Relaxed structures from a DFT study of these cases:
- Al on Zn's site with added H near the interface of amorphous HfO2 on amorphous InGaZn4O7
- Al on Zn's site near the interface of amorphous HfO2 on amorphous InGaZn4O7

They can include metastable forms and reference structures, such as a clean host or a free molecule. Learned potentials proposed many of the starting structures, and made any amorphous part.

A periodic cell (AlGa11HHf40In11O157Zn43, charge +2), relaxed in r2SCAN:
264
Lattice="11 0 0 0 11 0 0 0 26.5684" pbc="T T T"
O 4.383 8.614 0.145
O 10.946 7.11 0.548
O 2.951 6.472 0.659
In 1.468 2.503 0.862
O 6.773 8.972 0.916
O 9.716 9.49 0.871
Zn 7.333 7.11 1.11
Zn 0.157 10.778 1.057
O 6.173 5.551 1.31
Zn 5.893 1.796 1.435
Zn 2.849 8.364 1.438
O 1.287 4.47 1.486
O 1.857 9.961 1.505
O 5.162 10.981 1.53
In 7.992 10.516 1.577
O 10.855 1.562 2.032
Zn 4.421 6.009 1.962
Zn 3.321 0.052 2.174
Zn 10.175 7.926 2.175
O 7.791 1.441 2.312
O 2.618 1.85 2.496
Zn 5.538 9.151 2.499
O 5.388 3.252 2.576
O 8.899 4.123 2.661
Zn 6.924 4.364 2.683
Ga 9.296 2.359 2.764
O 8.428 7.252 2.782
O 4.241 7.81 2.863
Zn 1.474 5.182 3.225
O 3.45 5.433 3.622
O 7.047 9.957 3.584
Zn 0.979 1.838 3.733
In 3.73 3.216 3.737
O 0.115 6.513 3.666
O 10.25 9.169 3.918
O 3.995 10.586 4.033
In 9.058 5.696 4.103
Zn 5.8 0.243 4.386
O 1.718 3.526 4.447
Zn 8.198 8.649 4.398
O 9.95 1.882 4.511
O 7.102 4.883 4.613
Ga 3.643 7.079 4.565
O 2.19 8.351 4.6
Zn 10.121 10.943 4.69
Ga 0.4 7.962 4.782
O 5.04 2.07 5.033
O 1.25 0.289 5.124
Ga 2.732 10.038 5.178
Zn 6.367 3.376 5.467
O 8.274 7.2 5.675
O 5.048 7.392 5.711
Zn 1.053 4.676 5.913
O 10.055 4.955 5.86
Zn 9.562 3.063 6.093
Zn 6.529 6.153 6.06
O 8.914 10.444 6.124
O 2.351 6.079 6.317
O 6.024 10.865 6.413
O 0.079 7.96 6.601
Ga 1.163 1.33 6.676
Zn 5.377 9.003 6.716
Zn 4.67 1.316 6.758
O 7.772 2.439 6.754
O 0.443 2.978 6.937
O 5.396 4.533 6.896
O 3.306 9.503 6.891
Ga 7.704 0.529 6.96
In 9.483 6.553 7.294
O 2.855 1.148 7.405
Zn 10.156 9.577 7.351
Zn 3.733 5.301 7.454
Zn 1.997 7.649 7.558
O 0.145 0.254 7.805
O 7.69 5.511 8.001
O 6.365 8.34 8.329
In 6.646 3.639 8.409
O 5.244 2.042 8.497
Ga 2.693 10.474 8.456
Zn 0.675 3.935 8.681
O 10.736 5.638 8.735
O 7.78 0.286 8.784
O 3.537 6.888 8.84
O 9.407 8.462 8.827
O 2.633 4.154 8.898
O 1.57 9.055 8.914
Zn 3.342 2.368 9.198
Zn 4.635 8.368 9.408
Ga 0.285 0.954 9.508
Zn 5.831 0.578 9.562
In 6.717 6.463 9.565
O 4.271 10.275 9.553
O 2.098 0.78 9.847
O 10.743 2.645 9.806
In 7.661 9.352 9.795
O 5.376 4.889 10.057
In 10.974 9.002 10.263
O 7.39 3.07 10.42
In 3.33 5.514 10.438
Ga 10.27 6.011 10.441
Zn 8.321 1.279 10.587
O 10.242 10.93 10.636
O 6.049 8 10.841
O 8.41 6.139 10.864
O 4.083 2.119 11.07
O 0.488 7.214 11.131
O 6.893 10.967 11.096
Zn 5.608 3.35 11.363
O 8.876 8.757 11.542
In 3.477 10.993 11.46
Zn 8.4 4.266 11.604
Zn 10.804 2.849 11.721
O 10.393 4.697 11.738
O 1.694 9.917 12.026
O 2.255 4.628 12.068
O 3.692 6.911 12.092
Zn 2.109 8.043 12.131
H 8.982 9.417 12.242
O 9.169 1.739 12.34
Zn 2.701 2.692 12.341
Zn 10.501 0.246 12.602
Zn 8.267 7.202 12.583
Ga 5.184 7.932 12.552
O 4.755 9.729 12.64
O 0.925 1.805 12.904
Zn 6.442 10.779 12.948
Zn 0.625 5.51 13.049
O 5.108 4.003 13.161
O 6.525 6.989 13.435
O 3.616 0.875 13.479
O 8.16 4.168 13.545
Zn 3.482 5.107 13.61
O 1.316 7.293 13.744
Zn 1.772 0.038 13.784
O 6.529 1.644 13.757
O 10.16 9.709 13.807
Ga 8.263 2.333 13.892
Zn 6.435 5.052 14.024
O 9.619 6.81 13.973
O 2.883 3.163 14.328
Al 10.805 8.093 14.315
O 7.107 9.571 14.312
O 10.922 4.335 14.586
Hf 4.775 2.237 14.657
O 4.496 8.122 14.748
Zn 4.284 10.162 14.697
Hf 1.085 2.736 15.01
O 2.327 9.703 15.033
O 9.338 1.494 15.143
Hf 9.27 5.262 15.378
O 3.008 5.718 15.403
Hf 8.724 10.306 15.351
O 1.025 0.843 15.503
Hf 2.582 7.693 15.503
O 7.264 5.884 15.63
Hf 6.483 7.82 15.563
O 4.787 0.679 15.986
O 5.059 3.752 15.992
O 0.501 7.952 15.974
O 8.454 8.357 16.127
O 8.207 3.718 16.181
O 7.525 0.446 16.513
O 10.244 10.021 16.599
O 1.791 3.318 16.786
Hf 1.299 10.316 16.888
O 5.33 6.555 17.012
O 5.816 9.098 17.001
Hf 3.358 4.627 17.138
O 9.816 6.04 17.129
Hf 8.715 2.034 17.229
O 2.787 8.697 17.276
Hf 6.585 4.684 17.384
Hf 10.071 8.052 17.496
Hf 5.84 0.077 17.683
O 1.93 0.748 18.049
O 10.231 3.517 18.03
Hf 4.445 7.905 18.236
O 10.153 1.03 18.291
O 7.227 2.851 18.305
O 2.948 6.216 18.29
Hf 0.869 2.332 18.549
O 4.869 4.242 18.478
O 0.311 9.402 18.632
O 7.662 5.761 18.7
O 8.713 8.67 18.899
O 7.496 0.304 18.979
O 4.705 9.881 18.959
O 5.075 1.483 19.194
O 2.303 3.812 19.185
Hf 9.538 5.099 19.192
O 0.276 6.869 19.297
Hf 9.351 10.602 19.584
O 5.638 7.42 19.837
Hf 4.167 3.228 20.099
Hf 1.815 5.671 20.096
Hf 7.19 1.986 20.326
Hf 7.65 7.725 20.339
O 8.643 3.621 20.354
Hf 1.064 8.77 20.372
O 0.609 2.002 20.527
O 2.373 10.321 20.543
O 2.764 7.572 20.572
Hf 4.333 10.971 20.557
O 10.937 4.676 20.72
O 8.966 1.115 20.846
O 8.959 6.401 20.917
O 10.869 10.344 21.05
O 5.883 3.421 21.095
O 3.313 1.672 21.178
O 3.545 4.984 21.178
O 8.349 9.515 21.269
O 6.147 0.519 21.42
Hf 9.984 2.738 21.592
Hf 4.674 7.39 21.682
Hf 1.565 0.71 21.853
O 4.678 9.455 21.897
O 10.943 7.989 22.051
O 6.686 8.012 22.179
O 1.393 5.951 22.297
Hf 10.195 5.908 22.479
O 7.847 2.546 22.644
O 5.73 5.888 22.625
Hf 6.545 10.067 22.756
O 10.822 1.153 22.948
Hf 9.871 9.872 22.856
O 1.718 3.262 22.967
Hf 6.529 4.077 22.971
O 1.63 9.725 22.999
Hf 2.941 4.685 23.146
O 10.284 3.957 23.201
O 8.258 5.5 23.428
O 3.546 7.279 23.357
Hf 1.516 7.714 23.471
O 8.264 10.897 23.548
O 4.611 3.484 23.625
O 2.35 0.998 23.786
O 8.821 8.275 23.782
Hf 7.094 7.083 24.107
O 5.714 0.582 24.218
Hf 0.533 2.469 24.5
O 10.934 6.72 24.464
O 6.021 8.886 24.519
Hf 7.746 1.512 24.664
O 10.775 9.669 24.732
Hf 4.049 1.893 24.86
Zn 9.131 4.148 24.904
O 2.438 5.684 24.859
O 7.178 3.583 24.959
Hf 1.835 10.434 25.008
O 9.534 2.095 25.1
O 5.582 6.107 25.245
O 2.139 8.416 25.286
Hf 3.9 7.164 25.475
O 2.392 2.913 25.601
Hf 9.839 8.098 25.647
O 10.974 4.104 25.741
O 3.655 0.033 25.77
O 8.176 7.001 25.91
O 0.807 0.879 26.055
Hf 5.544 10.183 26.079
O 7.278 0.387 26.311
Zn 5.905 4.402 26.265
O 5.123 2.596 26.37
Hf 1.087 5.632 26.418

A periodic cell (AlGa11HHf40In11O157Zn43, charge +2), relaxed in r2SCAN:
264
Lattice="11 0 0 0 11 0 0 0 26.5684" pbc="T T T"
O 4.387 8.61 0.126
O 10.947 7.11 0.55
O 2.954 6.467 0.648
In 1.476 2.512 0.851
O 6.773 8.973 0.915
O 9.72 9.491 0.878
Zn 7.335 7.115 1.117
Zn 0.156 10.785 1.056
O 6.175 5.551 1.312
Zn 5.897 1.803 1.435
Zn 2.855 8.368 1.421
O 1.289 4.475 1.484
O 1.864 9.968 1.482
O 5.17 10.986 1.52
In 7.993 10.519 1.575
O 10.862 1.572 2.024
Zn 4.421 6.01 1.956
Zn 3.327 0.061 2.156
Zn 10.185 7.931 2.182
O 7.798 1.447 2.307
O 2.633 1.863 2.482
Zn 5.54 9.163 2.504
O 5.407 3.248 2.599
O 8.908 4.126 2.678
Zn 6.936 4.373 2.683
Ga 9.303 2.36 2.766
O 8.435 7.26 2.783
O 4.245 7.813 2.849
Zn 1.476 5.183 3.226
O 3.453 5.44 3.623
O 7.06 9.965 3.58
Zn 0.99 1.846 3.711
In 3.736 3.223 3.744
O 0.124 6.519 3.669
O 10.269 9.176 3.928
O 4.018 10.569 4.005
In 9.062 5.71 4.112
Zn 5.808 0.254 4.373
Zn 8.215 8.669 4.409
O 9.965 1.877 4.511
O 1.724 3.528 4.457
O 7.102 4.9 4.617
Ga 3.657 7.093 4.553
O 2.203 8.357 4.605
Zn 10.148 10.942 4.721
Ga 0.412 7.962 4.792
O 5.037 2.065 5.042
O 1.301 0.312 5.087
Ga 2.76 10.043 5.166
Zn 6.366 3.379 5.435
O 8.284 7.212 5.673
O 5.051 7.405 5.71
Zn 1.052 4.692 5.926
O 10.053 4.964 5.868
Zn 9.573 3.072 6.077
Zn 6.533 6.173 6.061
O 8.93 10.431 6.145
O 2.334 6.099 6.335
O 6.039 10.863 6.39
Ga 1.224 1.365 6.627
O 0.085 7.956 6.607
O 7.779 2.456 6.734
Zn 5.389 9.008 6.731
Zn 4.707 1.308 6.781
Ga 7.705 0.541 6.924
O 0.461 2.988 6.943
O 5.344 4.541 6.851
O 3.335 9.525 6.887
In 9.477 6.572 7.311
O 2.885 1.166 7.422
Zn 10.204 9.579 7.389
Zn 3.713 5.335 7.458
Zn 1.998 7.68 7.57
O 0.19 0.276 7.707
O 7.639 5.565 7.986
In 6.572 3.707 8.367
O 6.376 8.376 8.351
O 5.278 2.039 8.514
Ga 2.732 10.484 8.461
Zn 0.619 3.893 8.707
O 10.665 5.57 8.746
O 7.772 0.359 8.761
O 9.43 8.423 8.836
O 2.582 4.142 8.922
O 3.541 6.919 8.861
O 1.544 9.108 8.888
Zn 3.374 2.384 9.208
Ga 0.323 0.912 9.425
Zn 4.672 8.392 9.448
In 6.767 6.465 9.632
O 4.274 10.3 9.6
Zn 5.853 0.651 9.717
O 10.529 2.536 9.754
In 7.724 9.359 9.753
O 2.095 0.823 9.864
Zn 8.625 1.708 9.957
O 5.366 4.904 10.039
O 7.426 3.198 10.339
In 3.318 5.516 10.432
In 0.02 8.997 10.357
O 10.151 10.9 10.357
Ga 10.293 5.963 10.472
O 8.462 6.182 10.95
O 6.107 8.004 10.876
O 4.17 2.076 11.042
O 0.557 7.136 11.095
O 6.987 10.912 11.135
Zn 5.635 3.372 11.348
In 3.387 10.969 11.509
Zn 8.448 4.281 11.656
O 10.456 4.545 11.676
O 9.048 8.964 11.691
Zn 10.786 2.621 11.766
O 1.632 9.787 11.925
Zn 8.893 10.897 11.889
O 2.333 4.567 12.063
O 3.74 6.865 12.121
Zn 2.121 7.944 12.164
O 9.056 1.745 12.263
Zn 2.79 2.63 12.364
Zn 8.293 7.403 12.602
Ga 5.205 7.918 12.582
O 4.723 9.698 12.604
O 1.05 1.799 12.905
Zn 0.684 5.325 13.015
H 9.891 9.262 12.989
Zn 6.34 10.764 12.994
O 5.178 3.978 13.161
O 3.705 0.883 13.46
O 6.566 6.996 13.457
O 8.197 4.119 13.571
Zn 3.545 5.082 13.598
Zn 1.141 10.825 13.637
O 1.362 7.106 13.749
O 6.547 1.59 13.799
Ga 8.271 2.279 13.899
O 10.335 9.465 13.875
Zn 6.485 5.055 14.009
O 9.602 6.716 13.998
O 7.241 9.545 14.241
O 2.959 3.164 14.361
Al 10.892 7.823 14.435
O 10.939 4.237 14.584
Zn 4.06 10.218 14.614
Hf 4.804 2.202 14.684
O 4.531 8.174 14.742
Hf 1.147 2.652 14.95
O 2.166 9.612 14.877
O 9.315 1.4 15.146
Hf 9.277 5.164 15.38
O 3.097 5.697 15.394
Hf 8.737 10.265 15.406
O 1.008 0.779 15.48
Hf 2.65 7.659 15.485
O 7.28 5.843 15.645
Hf 6.509 7.79 15.589
O 4.753 0.646 16.017
O 5.083 3.729 16.029
O 0.58 7.711 16.055
O 8.184 3.641 16.171
O 8.446 8.322 16.183
O 7.53 0.362 16.549
O 10.346 9.877 16.519
O 1.789 3.281 16.769
Hf 1.347 10.288 16.871
O 5.355 6.558 17.006
O 5.846 9.072 17.032
Hf 3.354 4.591 17.117
O 9.784 5.967 17.14
O 2.864 8.747 17.198
Hf 8.699 1.993 17.257
Hf 6.581 4.663 17.39
Hf 10.122 7.978 17.528
Hf 5.817 0.046 17.688
O 1.953 0.733 18.032
O 10.194 3.453 18.056
O 10.166 0.944 18.242
O 2.941 6.219 18.249
Hf 4.457 7.892 18.234
O 7.231 2.851 18.331
Hf 0.874 2.306 18.517
O 4.86 4.253 18.486
O 0.384 9.354 18.61
O 7.65 5.763 18.725
O 8.762 8.657 18.921
O 7.495 0.318 18.991
O 4.694 9.866 18.974
O 5.069 1.475 19.202
O 2.294 3.803 19.167
Hf 9.526 5.08 19.195
O 0.24 6.824 19.262
Hf 9.337 10.598 19.599
O 5.638 7.408 19.835
Hf 4.162 3.221 20.093
Hf 1.808 5.66 20.073
Hf 7.654 7.703 20.325
Hf 7.188 1.989 20.351
O 8.633 3.627 20.387
Hf 1.078 8.782 20.381
O 0.613 1.985 20.503
O 2.76 7.56 20.549
O 2.377 10.322 20.561
Hf 4.339 10.97 20.569
O 10.94 4.659 20.717
O 8.977 1.126 20.843
O 8.962 6.391 20.923
O 10.863 10.338 21.044
O 5.869 3.421 21.099
O 3.316 1.67 21.187
O 3.524 4.97 21.173
O 8.331 9.515 21.277
O 6.149 0.512 21.43
Hf 10.009 2.742 21.58
Hf 4.675 7.379 21.68
Hf 1.567 0.72 21.859
O 4.69 9.442 21.895
O 10.942 7.98 22.047
O 6.693 7.986 22.171
O 1.387 5.944 22.292
Hf 10.19 5.903 22.483
O 7.82 2.529 22.647
O 5.713 5.879 22.627
Hf 6.568 10.042 22.741
O 10.819 1.151 22.943
O 1.694 3.232 22.938
Hf 9.882 9.863 22.862
Hf 6.516 4.07 22.976
O 1.606 9.721 23.002
Hf 2.916 4.66 23.135
O 10.276 3.952 23.202
O 8.251 5.491 23.432
O 3.542 7.295 23.351
Hf 1.512 7.703 23.473
O 8.273 10.888 23.548
O 4.596 3.477 23.622
O 2.356 0.987 23.789
O 8.826 8.266 23.78
Hf 7.096 7.076 24.11
O 5.714 0.584 24.227
Hf 0.52 2.464 24.502
O 10.931 6.716 24.468
O 6.037 8.885 24.509
Hf 7.742 1.504 24.654
O 10.767 9.674 24.745
O 2.429 5.684 24.84
Hf 4.053 1.886 24.862
Zn 9.122 4.144 24.907
O 7.169 3.575 24.964
Hf 1.834 10.43 25.014
O 9.53 2.095 25.1
O 5.583 6.104 25.244
O 2.131 8.409 25.289
Hf 3.899 7.158 25.464
O 2.385 2.922 25.579
O 10.97 4.105 25.741
Hf 9.838 8.097 25.654
O 3.654 0.03 25.775
O 8.175 7.001 25.914
O 0.808 0.884 26.052
Hf 5.55 10.183 26.071
O 7.283 0.385 26.309
Zn 5.902 4.4 26.269
O 5.104 2.604 26.383
Hf 1.086 5.633 26.412

A periodic cell (AlGa11HHf40In11O157Zn43, charge +2), relaxed in r2SCAN:
264
Lattice="11 0 0 0 11 0 0 0 26.5684" pbc="T T T"
O 4.404 8.624 0.141
O 2.967 6.484 0.647
O 10.964 7.119 0.563
In 1.453 2.522 0.853
O 6.799 8.983 0.905
O 9.728 9.496 0.881
Zn 0.168 10.787 1.046
Zn 7.345 7.116 1.107
O 6.181 5.558 1.307
Zn 5.895 1.812 1.434
Zn 2.849 8.379 1.399
O 1.304 4.49 1.489
O 1.861 9.97 1.524
O 5.165 10.993 1.531
In 8.006 10.535 1.571
Zn 4.421 6.008 1.944
O 10.848 1.574 2.035
Zn 3.325 0.068 2.174
Zn 10.174 7.932 2.183
O 7.79 1.457 2.314
O 2.61 1.866 2.493
Zn 5.555 9.169 2.467
O 5.383 3.27 2.578
O 8.899 4.139 2.696
Zn 6.924 4.381 2.688
Ga 9.293 2.373 2.773
O 8.427 7.258 2.798
O 4.259 7.83 2.832
Zn 1.466 5.195 3.233
O 3.443 5.462 3.628
O 7.047 9.97 3.584
Zn 0.976 1.845 3.728
In 3.719 3.233 3.73
O 0.101 6.507 3.705
O 10.245 9.173 3.941
O 3.973 10.6 4.044
In 9.049 5.71 4.141
Zn 5.784 0.243 4.382
Zn 8.187 8.651 4.395
O 9.944 1.897 4.523
O 1.708 3.534 4.462
Ga 3.674 7.132 4.509
O 7.084 4.912 4.621
O 2.186 8.349 4.609
Zn 10.107 10.954 4.691
Ga 0.393 7.963 4.807
O 5.025 2.088 5.031
O 1.232 0.307 5.133
Ga 2.705 10.049 5.181
Zn 6.34 3.403 5.465
O 8.266 7.224 5.708
O 5.024 7.416 5.717
Zn 1.023 4.66 5.932
O 10.026 4.974 5.928
Zn 9.539 3.07 6.107
Zn 6.519 6.185 6.065
O 8.896 10.486 6.135
O 2.276 6.05 6.397
O 5.991 10.871 6.412
O 0.056 7.985 6.625
Zn 4.639 1.327 6.747
Ga 1.142 1.352 6.682
Zn 5.322 9.023 6.741
O 7.744 2.456 6.755
O 5.395 4.575 6.904
O 3.257 9.523 6.902
Ga 7.662 0.548 6.961
O 0.403 2.986 6.987
In 9.477 6.58 7.35
O 2.831 1.173 7.42
Zn 10.106 9.594 7.353
Zn 3.711 5.297 7.455
Zn 1.952 7.608 7.596
O 0.177 0.228 7.828
O 7.694 5.532 8.036
In 6.638 3.649 8.404
O 6.31 8.346 8.353
O 5.217 2.068 8.476
Ga 2.64 10.483 8.458
Zn 0.639 4.045 8.716
O 7.731 0.296 8.782
O 2.603 4.157 8.903
O 10.792 5.82 8.89
O 3.526 6.873 8.873
O 9.401 8.51 8.875
O 1.603 8.998 8.979
Zn 3.306 2.369 9.184
Ga 0.238 1.032 9.496
Zn 4.567 8.383 9.459
O 4.229 10.293 9.541
Zn 5.774 0.614 9.564
In 6.635 6.465 9.565
O 10.718 2.722 9.804
In 7.587 9.368 9.777
O 2.038 0.771 9.856
O 5.349 4.857 10.053
In 10.997 9.128 10.249
O 7.366 3.07 10.398
In 3.336 5.477 10.447
O 10.178 0.002 10.617
Zn 8.264 1.278 10.59
Ga 10.154 6.126 10.563
O 8.302 6.114 10.881
O 5.941 7.956 10.88
O 4.052 2.1 11.045
O 6.812 10.995 11.099
Zn 5.594 3.312 11.349
O 0.01 7.512 11.544
In 3.446 10.996 11.451
Zn 8.375 4.238 11.621
O 8.618 8.807 11.578
Zn 10.784 2.901 11.724
O 10.396 4.76 11.77
O 1.658 9.881 11.994
O 2.239 4.584 12.056
O 3.637 6.854 12.142
H 8.506 9.515 12.223
O 9.114 1.821 12.315
Zn 2.245 8.124 12.327
Zn 2.681 2.645 12.357
Zn 8.034 7.194 12.549
Zn 10.393 0.325 12.598
Ga 5.115 7.911 12.637
O 4.679 9.711 12.629
O 0.872 1.798 12.894
Zn 6.365 10.766 12.963
O 5.065 3.931 13.135
Zn 0.707 5.378 13.135
Al 10.649 8.003 13.348
O 3.552 0.854 13.464
O 8.117 4.152 13.542
O 6.401 6.869 13.468
Zn 3.493 5.076 13.606
O 10.142 9.697 13.635
O 6.507 1.617 13.775
O 1.231 7.258 13.784
Zn 1.699 10.989 13.787
Ga 8.24 2.327 13.932
O 9.482 6.797 13.861
Zn 6.375 4.947 14.078
O 7.139 9.485 14.2
O 2.84 3.134 14.331
Hf 4.737 2.19 14.65
O 10.897 4.304 14.595
O 4.501 8.119 14.72
Zn 4.217 10.109 14.756
Hf 1.051 2.684 15.026
O 2.268 9.609 14.986
O 9.38 1.436 15.089
Hf 9.246 5.285 15.337
Hf 8.754 10.187 15.278
O 3.005 5.681 15.371
O 1.066 0.796 15.516
O 7.246 5.828 15.639
Hf 2.49 7.638 15.586
Hf 6.445 7.759 15.562
O 5.063 3.727 15.947
O 4.779 0.635 15.975
O 8.249 3.659 16.121
O 8.414 8.308 16.113
O 7.566 0.357 16.447
O 0.725 7.786 16.377
O 10.312 9.903 16.464
O 1.783 3.294 16.78
Hf 1.321 10.242 16.901
O 5.326 6.535 16.995
O 5.838 9.075 16.98
Hf 3.354 4.609 17.116
O 9.78 5.99 17.121
Hf 8.734 1.963 17.186
O 2.934 8.812 17.277
Hf 6.599 4.63 17.369
Hf 10.069 8.019 17.427
Hf 5.885 0.037 17.661
O 10.225 3.456 18.039
O 1.943 0.712 18.052
O 10.183 0.961 18.22
O 2.946 6.223 18.228
Hf 4.474 7.898 18.237
O 7.242 2.806 18.254
O 4.87 4.209 18.442
Hf 0.887 2.293 18.537
O 7.653 5.69 18.688
O 0.256 9.426 18.652
O 7.545 0.3 18.927
O 8.724 8.655 18.898
O 4.818 9.854 18.989
O 5.106 1.463 19.183
O 2.318 3.801 19.164
Hf 9.528 5.05 19.174
O 0.331 6.879 19.359
Hf 9.397 10.566 19.567
O 5.681 7.397 19.84
Hf 4.181 3.208 20.083
Hf 1.843 5.664 20.075
Hf 7.207 1.958 20.289
O 8.637 3.597 20.343
Hf 7.679 7.729 20.343
Hf 1.07 8.736 20.35
O 0.62 1.977 20.517
O 2.815 7.56 20.529
O 2.401 10.29 20.528
Hf 4.358 10.956 20.547
O 10.94 4.65 20.711
O 8.989 1.1 20.814
O 8.979 6.38 20.891
O 5.904 3.398 21.075
O 10.897 10.326 21.058
O 3.324 1.657 21.16
O 3.575 4.971 21.158
O 8.376 9.509 21.274
O 6.177 0.504 21.406
Hf 9.992 2.717 21.582
Hf 4.699 7.392 21.669
Hf 1.583 0.679 21.833
O 4.699 9.451 21.904
O 10.953 7.984 22.065
O 6.709 8.009 22.187
O 1.418 5.958 22.276
Hf 10.228 5.888 22.438
O 7.88 2.536 22.642
O 5.744 5.879 22.624
Hf 6.566 10.065 22.758
O 10.845 1.149 22.938
Hf 6.555 4.068 22.943
Hf 9.889 9.87 22.857
O 1.759 3.289 22.978
O 1.654 9.72 23.001
Hf 2.989 4.706 23.132
O 10.313 3.944 23.191
O 3.559 7.272 23.342
O 8.287 5.502 23.406
Hf 1.527 7.709 23.475
O 8.284 10.898 23.549
O 4.642 3.48 23.615
O 2.359 1.005 23.774
O 8.831 8.285 23.799
Hf 7.118 7.074 24.102
O 5.733 0.576 24.213
Hf 0.564 2.476 24.48
O 10.958 6.714 24.48
O 6.029 8.877 24.521
Hf 7.771 1.52 24.656
O 10.796 9.665 24.736
Hf 4.061 1.901 24.853
O 7.2 3.592 24.942
Zn 9.158 4.152 24.887
O 2.463 5.691 24.853
Hf 1.851 10.44 24.998
O 9.558 2.1 25.093
O 5.601 6.111 25.244
O 2.163 8.422 25.286
Hf 3.926 7.177 25.459
O 2.414 2.909 25.606
Hf 9.855 8.095 25.649
O 0.003 4.101 25.744
O 3.671 0.037 25.76
O 8.197 6.987 25.915
O 0.824 0.883 26.053
Hf 5.562 10.193 26.064
Zn 5.928 4.406 26.25
O 7.292 0.399 26.31
O 5.145 2.601 26.361
Hf 1.104 5.646 26.406
